Relaxed structures: P2/c ZnWO4(010) on P42/mnm SnO2(100)

2 cells of ZnWO4(010) on 3 of SnO2(100), with [100] along [010]; the film is strained by +2.0% and −2.1% in the plane and +0.3% along its normal. The learned potential PET-MAD placed the film on the substrate, for up to three pairs of terminations. DFT then relaxed up to 6 Å on each side of the interface, with the rest of the substrate held and the rest of the film rigid, and the same atoms of each slab alone.

The interface (112 O, 24 Sn, 16 W and 16 Zn atoms), relaxed in r2SCAN+rVV10:
168
Lattice="0 4.7519 0 -9.6145 0 0 0 0 56" pbc="T T F"
O -6.41 1.725 7.181
O -3.206 1.725 7.181
O -0.001 1.725 7.181
Sn -8.013 2.321 8.216
Sn -4.808 2.321 8.216
Sn -1.603 2.321 8.216
O -6.41 3.425 9.075
O -3.205 3.425 9.075
O 0 3.425 9.075
O -8.013 0.973 9.733
O -4.809 0.973 9.733
O -1.604 0.973 9.733
Sn -6.411 0.005 10.618
Sn -3.206 0.005 10.618
Sn -0.001 0.005 10.618
O -8.013 3.822 11.525
O -4.809 3.822 11.525
O -1.604 3.822 11.525
O -6.41 1.451 12.077
O -3.205 1.451 12.077
O 0 1.451 12.077
Sn -8.012 2.376 12.99
Sn -4.807 2.376 12.99
Sn -1.602 2.376 12.99
O -6.41 3.3 13.913
O -3.205 3.3 13.913
O 0 3.3 13.913
O -8.012 0.923 14.442
O -4.807 0.923 14.442
O -1.602 0.923 14.442
Sn -6.41 0 15.366
Sn -3.205 0 15.366
Sn 0 0 15.366
O -8.012 3.828 16.289
O -4.807 3.828 16.289
O -1.602 3.828 16.289
O -6.41 1.452 16.818
O -3.205 1.452 16.818
O 0 1.452 16.818
Sn -8.012 2.376 17.741
Sn -4.807 2.376 17.741
Sn -1.602 2.376 17.741
O -6.41 3.3 18.665
O -3.205 3.3 18.665
O 0 3.3 18.665
O -8.012 0.923 19.194
O -4.807 0.923 19.194
O -1.602 0.923 19.194
Sn -6.41 0 20.117
Sn -3.205 0 20.117
Sn 0 0 20.117
O -8.033 3.802 21.007
O -4.806 3.805 20.978
O -1.587 3.809 21.027
O -6.419 1.395 21.613
O -3.186 1.419 21.611
O -0.023 1.437 21.615
Sn -4.794 2.41 22.444
Sn -8.047 2.363 22.487
Sn -1.593 2.403 22.55
O -6.451 3.386 23.199
O -3.193 3.43 23.277
O -9.594 3.363 23.477
O -4.823 1.162 24.028
O -8.044 1.023 24.078
O -1.591 1.072 24.133
Sn -6.4 4.71 24.677
Sn -3.257 0.018 24.83
Sn -9.61 4.685 25.08
O -4.859 3.813 25.475
O -1.748 3.909 25.825
O -7.809 3.893 25.882
O -9.324 0.979 26.844
O -3.674 0.636 27.157
O -5.591 2.579 27.408
Zn -7.075 3.847 27.708
O -0.475 3.266 27.836
Zn -2.3 4.006 27.791
W -4.637 1.524 28.403
W -9.559 1.733 28.456
O -6.122 0.383 28.835
O -1.473 0.712 28.906
O -7.87 2.492 28.881
O -3.231 2.692 28.944
O -8.624 0.471 29.937
O -3.787 0.516 30.068
O -5.573 2.479 30.119
O -0.747 2.575 30.247
W -7.093 1.491 30.529
W -2.295 1.561 30.609
Zn -4.711 3.91 31.278
Zn -9.477 3.983 31.323
O -6.407 0.228 31.614
O -7.862 2.662 31.627
O -1.581 0.327 31.682
O -3.078 2.764 31.683
O -8.799 0.305 33.036
O -3.991 0.305 33.036
O -5.446 2.717 33.033
O -0.639 2.717 33.033
Zn -7.126 3.883 33.381
Zn -2.319 3.883 33.381
W -9.529 1.51 34.141
W -4.722 1.51 34.141
O -6.243 0.478 34.608
O -1.436 0.478 34.608
O -8.008 2.542 34.614
O -3.2 2.542 34.614
O -8.647 0.477 35.794
O -3.84 0.477 35.794
O -5.603 2.54 35.791
O -0.795 2.54 35.791
W -7.125 1.509 36.262
W -2.318 1.509 36.262
Zn -9.528 3.883 37.022
Zn -4.721 3.883 37.022
O -6.393 0.304 37.367
O -1.586 0.304 37.367
O -7.849 2.716 37.37
O -3.042 2.716 37.37
O -8.799 0.305 38.741
O -3.991 0.305 38.741
O -5.446 2.717 38.738
O -0.639 2.717 38.738
Zn -7.126 3.883 39.086
Zn -2.319 3.883 39.086
W -9.529 1.51 39.846
W -4.722 1.51 39.846
O -6.243 0.478 40.313
O -1.436 0.478 40.313
O -8.008 2.542 40.318
O -3.2 2.542 40.318
O -8.647 0.477 41.498
O -3.84 0.477 41.498
O -5.603 2.54 41.496
O -0.795 2.54 41.496
W -7.125 1.509 41.967
W -2.318 1.509 41.967
Zn -9.528 3.883 42.727
Zn -4.721 3.883 42.727
O -6.393 0.304 43.071
O -1.586 0.304 43.071
O -7.849 2.716 43.075
O -3.042 2.716 43.075
O -8.787 0.295 44.435
O -3.979 0.295 44.435
O -5.458 2.727 44.434
O -0.65 2.727 44.434
Zn -7.125 3.884 44.81
Zn -2.318 3.884 44.81
W -9.526 1.511 45.517
W -4.719 1.511 45.517
O -6.223 0.484 46.014
O -1.416 0.484 46.014
O -8.025 2.538 46.017
O -3.218 2.538 46.017
O -8.604 0.466 47.18
O -3.796 0.466 47.18
O -5.642 2.553 47.18
O -0.835 2.553 47.18
W -7.122 1.508 47.729
W -2.315 1.508 47.729
Zn -9.527 3.885 48.212
Zn -4.72 3.885 48.212
O -6.234 0.363 48.766
O -1.427 0.363 48.766
O -8.009 2.656 48.766
O -3.201 2.656 48.766

The strained slab of P2/c ZnWO4(010) alone (64 O, 16 W and 16 Zn atoms), relaxed in r2SCAN+rVV10:
96
Lattice="0 4.7519 0 -9.6145 0 0 0 0 34.56" pbc="T T F"
O -8.714 0.422 6.561
O -3.907 0.422 6.561
O -5.661 2.713 6.56
O -0.853 2.713 6.56
Zn -7.187 3.943 7.112
Zn -2.38 3.943 7.112
W -9.591 1.568 7.605
W -4.784 1.568 7.605
O -6.269 0.525 8.15
O -1.462 0.525 8.15
O -8.106 2.61 8.151
O -3.299 2.61 8.151
O -8.693 0.543 9.311
O -3.886 0.543 9.311
O -5.68 2.593 9.31
O -0.873 2.593 9.31
W -7.187 1.568 9.807
W -2.38 1.568 9.807
Zn -9.59 3.944 10.523
Zn -4.783 3.944 10.523
O -6.446 0.355 10.893
O -1.639 0.355 10.893
O -7.926 2.78 10.894
O -3.119 2.78 10.894
O -8.861 0.361 12.262
O -4.053 0.361 12.262
O -5.508 2.774 12.259
O -0.701 2.774 12.259
Zn -7.188 3.939 12.607
Zn -2.381 3.939 12.607
W -9.591 1.567 13.367
W -4.784 1.567 13.367
O -6.306 0.534 13.834
O -1.498 0.534 13.834
O -8.07 2.598 13.839
O -3.263 2.598 13.839
O -8.709 0.534 15.019
O -3.902 0.534 15.019
O -5.665 2.596 15.017
O -0.858 2.596 15.017
W -7.187 1.565 15.488
W -2.38 1.565 15.488
Zn -9.59 3.939 16.248
Zn -4.783 3.939 16.248
O -6.455 0.361 16.593
O -1.648 0.361 16.593
O -7.912 2.773 16.596
O -3.104 2.773 16.596
O -8.861 0.361 17.966
O -4.053 0.361 17.966
O -5.508 2.774 17.964
O -0.701 2.774 17.964
Zn -7.188 3.939 18.312
Zn -2.381 3.939 18.312
W -9.591 1.567 19.072
W -4.784 1.567 19.072
O -6.306 0.534 19.539
O -1.498 0.534 19.539
O -8.07 2.598 19.544
O -3.263 2.598 19.544
O -8.709 0.534 20.724
O -3.902 0.534 20.724
O -5.665 2.596 20.722
O -0.858 2.596 20.722
W -7.187 1.565 21.193
W -2.38 1.565 21.193
Zn -9.59 3.939 21.952
Zn -4.783 3.939 21.952
O -6.455 0.361 22.297
O -1.648 0.361 22.297
O -7.912 2.773 22.301
O -3.104 2.773 22.301
O -8.849 0.352 23.661
O -4.041 0.352 23.661
O -5.52 2.784 23.66
O -0.713 2.784 23.66
Zn -7.187 3.941 24.036
Zn -2.38 3.941 24.036
W -9.588 1.567 24.743
W -4.781 1.567 24.743
O -6.285 0.541 25.24
O -1.478 0.541 25.24
O -8.088 2.594 25.243
O -3.28 2.594 25.243
O -8.666 0.522 26.406
O -3.858 0.522 26.406
O -5.705 2.609 26.406
O -0.897 2.609 26.406
W -7.184 1.564 26.955
W -2.377 1.564 26.955
Zn -9.589 3.942 27.437
Zn -4.782 3.942 27.437
O -6.296 0.419 27.992
O -1.489 0.419 27.992
O -8.071 2.712 27.991
O -3.263 2.712 27.991
